Relaxed structures from a DFT study of Ni(CH3N(CH2)CH2CH2N(CH3)CH3) adsorbed on Ni/Si-terminated NiSi(111)

They can include metastable forms and reference structures, such as a clean host or a free molecule. Learned potentials proposed many of the starting structures, and made any amorphous part.

A slab (C6H15N2Ni43Si48), relaxed in rev-vdW-DF2 with the first 51 atoms held:
114
Lattice="12.2077 0 0 -3.6401 9.4845 0 0 0 25" pbc="T T F"
Si 10.925 0.632 6
Si 5.643 3.794 6
Si 0.36 6.955 6
Ni 10.224 2.833 6.214
Ni 4.942 5.995 6.214
Ni -0.341 9.156 6.214
Si 5.426 0.475 6.349
Si 0.144 3.637 6.349
Si 7.069 6.798 6.349
Si 1.746 1.488 6.425
Si 8.671 4.65 6.425
Si 3.389 7.811 6.425
Ni 3.874 2.291 6.56
Ni -1.409 5.453 6.56
Ni 5.516 8.614 6.56
Si 8.455 1.331 6.774
Si 3.172 4.492 6.774
Si -2.11 7.654 6.774
Ni 6.365 2.25 7.511
Ni 1.083 5.412 7.511
Ni 8.008 8.573 7.511
Ni -0.119 1.743 7.78
Ni 6.806 4.905 7.78
Ni 1.523 8.066 7.78
Si 9.998 2.662 8.517
Si 4.716 5.824 8.517
Si -0.567 8.985 8.517
Ni 2.372 1.702 8.731
Ni 9.297 4.863 8.731
Ni 4.015 8.025 8.731
Si 6.102 0.357 8.942
Si 4.499 2.505 8.866
Si 0.82 3.518 8.942
Si -0.783 5.667 8.866
Si 7.745 6.68 8.942
Si 6.142 8.828 8.866
Ni 8.229 1.16 9.077
Ni 2.947 4.321 9.077
Ni -2.336 7.483 9.077
Si 0.603 0.2 9.291
Si 7.528 3.361 9.291
Si 2.246 6.522 9.291
Ni 10.721 1.119 10.028
Ni 5.438 4.28 10.028
Ni 0.156 7.441 10.028
Ni 4.236 0.612 10.296
Ni -1.046 3.773 10.296
Ni 5.879 6.934 10.296
Si 2.147 1.531 11.033
Si 9.072 4.692 11.033
Si 3.789 7.854 11.033
Ni 6.731 0.554 11.227
Ni 1.437 3.727 11.242
Ni 8.332 6.885 11.29
Si 8.867 1.37 11.413
Si 3.581 4.516 11.412
Si -1.719 7.67 11.411
Si 6.812 8.716 11.437
Si 5.177 2.36 11.477
Si -0.111 5.54 11.469
Ni 0.383 0.022 11.584
Ni 7.312 3.157 11.571
Ni 2.032 6.33 11.577
Si -0.325 2.234 11.784
Si 6.592 5.364 11.823
Si 1.324 8.546 11.793
Ni -0.779 9.455 12.53
Ni 9.747 3.153 12.592
Ni 4.493 6.303 12.606
Ni 3.294 2.586 12.835
Ni -1.99 5.79 12.812
Ni 4.927 8.955 12.799
Si 6.553 0.274 13.621
Si 1.279 3.43 13.641
Ni 7.405 8.847 13.65
Ni 5.711 2.499 13.722
Ni 0.462 5.677 13.689
Si 8.165 6.616 13.687
Si 0.97 0.037 13.938
Si 2.575 6.385 13.928
Si 9.526 1.195 14.01
Ni -0.479 1.851 13.966
Si 7.831 3.123 13.979
Si 4.21 4.362 13.955
Ni 6.394 5.045 14.048
Si -1.051 7.561 14.035
Ni 1.147 8.183 13.991
Si -1.059 4.092 14.234
Si 5.778 7.375 14.235
Si 4.179 0.893 14.27
Ni 9.083 4.798 14.815
H 4.173 7.242 16.118
C 5.275 7.232 16.078
N 5.772 5.913 16.526
H 7.708 6.645 16.455
H 5.631 8.056 16.727
H 8.996 2.459 16.831
H 10.652 3.108 16.896
N 9.12 4.576 16.853
H 3.858 5.122 16.865
H 7.151 3.903 16.961
H -1.172 5.446 17.058
C 7.086 6.056 17.149
H -2.509 6.614 17.114
C 9.629 3.245 17.266
C 7.748 4.705 17.42
C 4.815 5.228 17.395
C 10.016 5.612 17.428
H 5.172 4.22 17.648
H 6.998 6.648 18.088
H 4.644 5.796 18.335
H 9.615 3.163 18.37
H 7.808 4.511 18.509
H 10.006 5.551 18.533

A slab (C6H15N2Ni43Si48), relaxed in rev-vdW-DF2 with the first 51 atoms held:
114
Lattice="12.2077 0 0 -3.6401 9.4845 0 0 0 25" pbc="T T F"
Si 10.925 0.632 6
Si 5.643 3.794 6
Si 0.36 6.955 6
Ni 10.224 2.833 6.214
Ni 4.942 5.995 6.214
Ni -0.341 9.156 6.214
Si 5.426 0.475 6.349
Si 0.144 3.637 6.349
Si 7.069 6.798 6.349
Si 1.746 1.488 6.425
Si 8.671 4.65 6.425
Si 3.389 7.811 6.425
Ni 3.874 2.291 6.56
Ni -1.409 5.453 6.56
Ni 5.516 8.614 6.56
Si 8.455 1.331 6.774
Si 3.172 4.492 6.774
Si -2.11 7.654 6.774
Ni 6.365 2.25 7.511
Ni 1.083 5.412 7.511
Ni 8.008 8.573 7.511
Ni -0.119 1.743 7.78
Ni 6.806 4.905 7.78
Ni 1.523 8.066 7.78
Si 9.998 2.662 8.517
Si 4.716 5.824 8.517
Si -0.567 8.985 8.517
Ni 2.372 1.702 8.731
Ni 9.297 4.863 8.731
Ni 4.015 8.025 8.731
Si 6.102 0.357 8.942
Si 4.499 2.505 8.866
Si 0.82 3.518 8.942
Si -0.783 5.667 8.866
Si 7.745 6.68 8.942
Si 6.142 8.828 8.866
Ni 8.229 1.16 9.077
Ni 2.947 4.321 9.077
Ni -2.336 7.483 9.077
Si 0.603 0.2 9.291
Si 7.528 3.361 9.291
Si 2.246 6.522 9.291
Ni 10.721 1.119 10.028
Ni 5.438 4.28 10.028
Ni 0.156 7.441 10.028
Ni 4.236 0.612 10.296
Ni -1.046 3.773 10.296
Ni 5.879 6.934 10.296
Si 2.147 1.531 11.033
Si 9.072 4.692 11.033
Si 3.789 7.854 11.033
Ni 6.719 0.562 11.248
Ni 8.368 6.877 11.233
Ni 1.419 3.728 11.279
Si 8.864 1.34 11.428
Si 3.569 4.502 11.414
Si -0.11 5.55 11.442
Si -1.704 7.681 11.417
Si 5.177 2.375 11.471
Si 6.818 8.687 11.481
Ni 0.384 0.007 11.588
Ni 7.318 3.166 11.578
Ni 2.025 6.338 11.582
Si -0.319 2.216 11.769
Si 6.607 5.381 11.794
Si 1.322 8.552 11.784
Ni 4.498 6.286 12.532
Ni 9.776 3.128 12.581
Ni -0.809 9.462 12.576
Ni 3.298 2.618 12.814
Ni -1.987 5.764 12.803
Ni 4.945 8.918 12.854
Si 8.209 6.576 13.627
Si 6.564 0.251 13.652
Ni 5.752 2.495 13.693
Si 1.247 3.445 13.689
Ni 0.46 5.651 13.659
Ni 7.373 8.805 13.72
Ni -0.483 1.819 13.942
Si 7.878 3.2 13.939
Si 2.594 6.325 13.934
Si 9.526 1.205 14.021
Si 4.237 4.381 14.043
Ni 6.435 5.001 13.988
Si -1.035 7.499 14.017
Ni 1.165 8.152 13.963
Si -2.702 9.409 13.985
Si 4.216 0.904 14.23
Si 5.84 7.202 14.246
Si -1.157 4.108 14.256
Ni 2.161 1.632 14.83
C -1.608 4.295 16.127
H -0.173 2.276 16.237
H -2.037 5.306 16.221
H 9.816 3.57 16.446
N 2.181 1.546 16.906
N -0.39 4.218 16.922
H 4.107 2.437 17.029
H 2.02 3.637 17.048
H -1.578 8.926 17.027
H 0.484 0.268 17.055
H 4.098 0.65 17.07
C 0.023 2.849 17.166
C 1.521 0.318 17.41
C 3.579 1.554 17.413
C 1.515 2.757 17.477
H -0.633 6.079 17.849
H -0.592 2.372 17.965
C -0.412 5.037 18.122
H 1.533 0.306 18.517
H 3.576 1.579 18.519
H 1.695 2.753 18.572
H 0.573 5.021 18.611
H -1.173 4.694 18.86

A slab (C6H15N2Ni43Si48), relaxed in rev-vdW-DF2 with the first 51 atoms held:
114
Lattice="12.2077 0 0 -3.6401 9.4845 0 0 0 25" pbc="T T F"
Si 10.925 0.632 6
Si 5.643 3.794 6
Si 0.36 6.955 6
Ni 10.224 2.833 6.214
Ni 4.942 5.995 6.214
Ni -0.341 9.156 6.214
Si 5.426 0.475 6.349
Si 0.144 3.637 6.349
Si 7.069 6.798 6.349
Si 1.746 1.488 6.425
Si 8.671 4.65 6.425
Si 3.389 7.811 6.425
Ni 3.874 2.291 6.56
Ni -1.409 5.453 6.56
Ni 5.516 8.614 6.56
Si 8.455 1.331 6.774
Si 3.172 4.492 6.774
Si -2.11 7.654 6.774
Ni 6.365 2.25 7.511
Ni 1.083 5.412 7.511
Ni 8.008 8.573 7.511
Ni -0.119 1.743 7.78
Ni 6.806 4.905 7.78
Ni 1.523 8.066 7.78
Si 9.998 2.662 8.517
Si 4.716 5.824 8.517
Si -0.567 8.985 8.517
Ni 2.372 1.702 8.731
Ni 9.297 4.863 8.731
Ni 4.015 8.025 8.731
Si 6.102 0.357 8.942
Si 4.499 2.505 8.866
Si 0.82 3.518 8.942
Si -0.783 5.667 8.866
Si 7.745 6.68 8.942
Si 6.142 8.828 8.866
Ni 8.229 1.16 9.077
Ni 2.947 4.321 9.077
Ni -2.336 7.483 9.077
Si 0.603 0.2 9.291
Si 7.528 3.361 9.291
Si 2.246 6.522 9.291
Ni 10.721 1.119 10.028
Ni 5.438 4.28 10.028
Ni 0.156 7.441 10.028
Ni 4.236 0.612 10.296
Ni -1.046 3.773 10.296
Ni 5.879 6.934 10.296
Si 2.147 1.531 11.033
Si 9.072 4.692 11.033
Si 3.789 7.854 11.033
Ni 6.72 0.562 11.248
Ni 8.368 6.877 11.233
Ni 1.419 3.729 11.279
Si 8.864 1.34 11.428
Si 3.569 4.502 11.413
Si -0.11 5.55 11.442
Si -1.704 7.682 11.417
Si 5.177 2.375 11.471
Si 6.818 8.687 11.481
Ni 0.384 0.007 11.588
Ni 7.318 3.166 11.578
Ni 2.025 6.338 11.582
Si -0.319 2.216 11.769
Si 6.607 5.381 11.794
Si 1.322 8.552 11.784
Ni 4.498 6.286 12.533
Ni 9.776 3.129 12.581
Ni -0.809 9.462 12.576
Ni 3.299 2.618 12.814
Ni -1.986 5.765 12.803
Ni 4.945 8.918 12.854
Si 8.209 6.576 13.627
Si 6.564 0.251 13.652
Ni 5.752 2.495 13.692
Si 1.247 3.446 13.688
Ni 0.46 5.651 13.659
Ni 7.373 8.805 13.72
Ni -0.482 1.819 13.942
Si 7.878 3.2 13.939
Si 2.595 6.325 13.934
Si 9.526 1.205 14.021
Si 4.237 4.381 14.042
Ni 6.435 5.001 13.988
Si -1.035 7.499 14.017
Ni 1.166 8.152 13.963
Si -2.702 9.41 13.986
Si 4.217 0.904 14.229
Si 5.84 7.202 14.246
Si -1.157 4.108 14.256
Ni 2.162 1.633 14.83
C -1.606 4.296 16.127
H -0.17 2.279 16.238
H -2.037 5.307 16.221
H 9.819 3.571 16.448
N 2.186 1.552 16.905
N -0.387 4.221 16.919
H 4.111 2.444 17.025
H 2.024 3.642 17.046
H -1.572 8.932 17.029
H 0.49 0.273 17.059
H 4.103 0.657 17.069
C 0.027 2.853 17.166
C 1.527 0.324 17.412
C 3.584 1.561 17.41
C 1.52 2.763 17.476
H -0.627 6.086 17.841
H -0.587 2.377 17.967
C -0.405 5.045 18.117
H 1.542 0.313 18.519
H 3.583 1.589 18.517
H 1.701 2.76 18.57
H 0.582 5.029 18.603
H -1.164 4.704 18.858

A slab (C6H15N2Ni43Si48), relaxed in rev-vdW-DF2 with the first 51 atoms held:
114
Lattice="12.2077 0 0 -3.6401 9.4845 0 0 0 25" pbc="T T F"
Si 10.925 0.632 6
Si 5.643 3.794 6
Si 0.36 6.955 6
Ni 10.224 2.833 6.214
Ni 4.942 5.995 6.214
Ni -0.341 9.156 6.214
Si 5.426 0.475 6.349
Si 0.144 3.637 6.349
Si 7.069 6.798 6.349
Si 1.746 1.488 6.425
Si 8.671 4.65 6.425
Si 3.389 7.811 6.425
Ni 3.874 2.291 6.56
Ni -1.409 5.453 6.56
Ni 5.516 8.614 6.56
Si 8.455 1.331 6.774
Si 3.172 4.492 6.774
Si -2.11 7.654 6.774
Ni 6.365 2.25 7.511
Ni 1.083 5.412 7.511
Ni 8.008 8.573 7.511
Ni -0.119 1.743 7.78
Ni 6.806 4.905 7.78
Ni 1.523 8.066 7.78
Si 9.998 2.662 8.517
Si 4.716 5.824 8.517
Si -0.567 8.985 8.517
Ni 2.372 1.702 8.731
Ni 9.297 4.863 8.731
Ni 4.015 8.025 8.731
Si 6.102 0.357 8.942
Si 4.499 2.505 8.866
Si 0.82 3.518 8.942
Si -0.783 5.667 8.866
Si 7.745 6.68 8.942
Si 6.142 8.828 8.866
Ni 8.229 1.16 9.077
Ni 2.947 4.321 9.077
Ni -2.336 7.483 9.077
Si 0.603 0.2 9.291
Si 7.528 3.361 9.291
Si 2.246 6.522 9.291
Ni 10.721 1.119 10.028
Ni 5.438 4.28 10.028
Ni 0.156 7.441 10.028
Ni 4.236 0.612 10.296
Ni -1.046 3.773 10.296
Ni 5.879 6.934 10.296
Si 2.147 1.531 11.033
Si 9.072 4.692 11.033
Si 3.789 7.854 11.033
Ni 6.732 0.56 11.216
Ni 1.42 3.721 11.281
Ni 8.355 6.885 11.286
Si 8.873 1.348 11.437
Si 3.571 4.481 11.419
Si -0.095 5.546 11.405
Si -1.716 7.687 11.4
Si 5.163 2.358 11.51
Si 6.812 8.697 11.485
Ni 0.384 0.015 11.592
Ni 7.306 3.159 11.565
Ni 2.034 6.333 11.575
Si -0.332 2.217 11.785
Si 6.605 5.373 11.8
Si 1.337 8.559 11.781
Ni 4.486 6.284 12.512
Ni 9.76 3.141 12.603
Ni -0.793 9.461 12.558
Ni -1.97 5.746 12.744
Ni 3.266 2.615 12.88
Ni 4.923 8.941 12.866
Si 6.549 0.323 13.619
Ni 0.467 5.662 13.615
Ni 5.695 2.53 13.742
Si 1.212 3.428 13.689
Si 8.231 6.528 13.715
Ni 7.407 8.813 13.698
Si 7.823 3.215 13.914
Si 2.589 6.343 13.933
Si -0.983 7.505 13.927
Si 0.965 0.097 13.966
Si 9.501 1.23 14.033
Ni -0.528 1.879 13.978
Si 4.199 4.406 14.048
Ni 6.405 5.024 14.008
Ni 1.189 8.185 13.968
Si 5.836 7.218 14.156
Si 4.179 0.899 14.289
Si -1.156 4.185 14.284
Ni -2.718 7.66 15.296
H 9.29 4.163 16.017
C 10.335 4.515 16.064
H 0.197 6.003 16.233
H 6.799 8.943 16.488
N -1.882 5.913 16.574
H 0.087 0.91 16.751
H -1.345 3.869 16.796
C -0.515 6.239 17.035
H 6.861 7.255 17.044
N 8.688 8.331 17.204
H 8.394 5.638 17.339
H -0.408 7.308 17.258
C 7.213 8.274 17.254
H 1.634 0.318 17.409
C 0.541 0.235 17.49
C 9.369 6 17.703
H -0.259 5.638 17.932
C 9.25 7.417 18.227
H 6.852 8.59 18.253
H 0.221 0.538 18.507
H 9.691 5.328 18.526
H -1.969 7.797 18.52
H 8.62 7.429 19.137

A slab (C6H15N2Ni43Si48), relaxed in rev-vdW-DF2 with the first 51 atoms held:
114
Lattice="12.2077 0 0 -3.6401 9.4845 0 0 0 25" pbc="T T F"
Si 10.925 0.632 6
Si 5.643 3.794 6
Si 0.36 6.955 6
Ni 10.224 2.833 6.214
Ni 4.942 5.995 6.214
Ni -0.341 9.156 6.214
Si 5.426 0.475 6.349
Si 0.144 3.637 6.349
Si 7.069 6.798 6.349
Si 1.746 1.488 6.425
Si 8.671 4.65 6.425
Si 3.389 7.811 6.425
Ni 3.874 2.291 6.56
Ni -1.409 5.453 6.56
Ni 5.516 8.614 6.56
Si 8.455 1.331 6.774
Si 3.172 4.492 6.774
Si -2.11 7.654 6.774
Ni 6.365 2.25 7.511
Ni 1.083 5.412 7.511
Ni 8.008 8.573 7.511
Ni -0.119 1.743 7.78
Ni 6.806 4.905 7.78
Ni 1.523 8.066 7.78
Si 9.998 2.662 8.517
Si 4.716 5.824 8.517
Si -0.567 8.985 8.517
Ni 2.372 1.702 8.731
Ni 9.297 4.863 8.731
Ni 4.015 8.025 8.731
Si 6.102 0.357 8.942
Si 4.499 2.505 8.866
Si 0.82 3.518 8.942
Si -0.783 5.667 8.866
Si 7.745 6.68 8.942
Si 6.142 8.828 8.866
Ni 8.229 1.16 9.077
Ni 2.947 4.321 9.077
Ni -2.336 7.483 9.077
Si 0.603 0.2 9.291
Si 7.528 3.361 9.291
Si 2.246 6.522 9.291
Ni 10.721 1.119 10.028
Ni 5.438 4.28 10.028
Ni 0.156 7.441 10.028
Ni 4.236 0.612 10.296
Ni -1.046 3.773 10.296
Ni 5.879 6.934 10.296
Si 2.147 1.531 11.033
Si 9.072 4.692 11.033
Si 3.789 7.854 11.033
Ni 6.739 0.568 11.204
Ni 1.435 3.723 11.233
Ni 8.36 6.888 11.217
Si 8.864 1.405 11.443
Si 3.574 4.509 11.403
Si -1.71 7.683 11.393
Si 6.812 8.709 11.444
Si 5.189 2.362 11.498
Si -0.094 5.539 11.454
Ni 0.384 0.028 11.578
Ni 7.314 3.185 11.574
Ni 2.034 6.344 11.583
Si -0.359 2.239 11.795
Si 6.597 5.38 11.807
Si 1.33 8.559 11.787
Ni 4.492 6.3 12.537
Ni -0.787 9.463 12.537
Ni 3.293 2.618 12.846
Ni -1.969 5.786 12.75
Ni 4.944 8.935 12.811
Ni 9.591 3.1 12.873
Si 6.563 0.339 13.561
Si 1.254 3.434 13.627
Si 8.193 6.658 13.58
Ni 0.464 5.684 13.683
Ni 7.394 8.844 13.663
Ni 5.704 2.561 13.75
Si 0.954 0.039 13.948
Ni -0.471 1.854 13.961
Si 4.198 4.419 14.017
Ni 6.385 5.073 14.025
Si 2.595 6.392 13.952
Si -1.048 7.556 14.002
Ni 1.159 8.195 13.976
Si 9.55 1.088 14.145
Si 5.816 7.288 14.229
Si 4.186 0.906 14.252
Si 7.756 3.233 14.326
Si -1.066 4.111 14.279
Ni 9.108 4.989 14.81
H 8.198 0.154 16.02
C 8.851 1.038 15.97
H 6.22 1.251 16.361
N 8.079 2.251 16.363
H 8.887 7.607 16.484
H 7.348 6.714 16.631
H 9.681 0.875 16.679
H 9.912 3.146 16.792
N 9.094 5.523 16.805
H -1.227 6.477 16.775
C 6.811 1.892 17.027
C 8.371 6.799 17.02
H 6.217 2.793 17.234
C 8.923 3.069 17.268
H 7.317 4.533 17.255
H -1.167 4.771 17.261
C -1.745 5.698 17.351
C 8.374 4.463 17.552
H 7.016 1.353 17.971
H 8.341 7.037 18.101
H 9.051 2.502 18.21
H -1.799 6.001 18.414
H 8.433 4.687 18.636
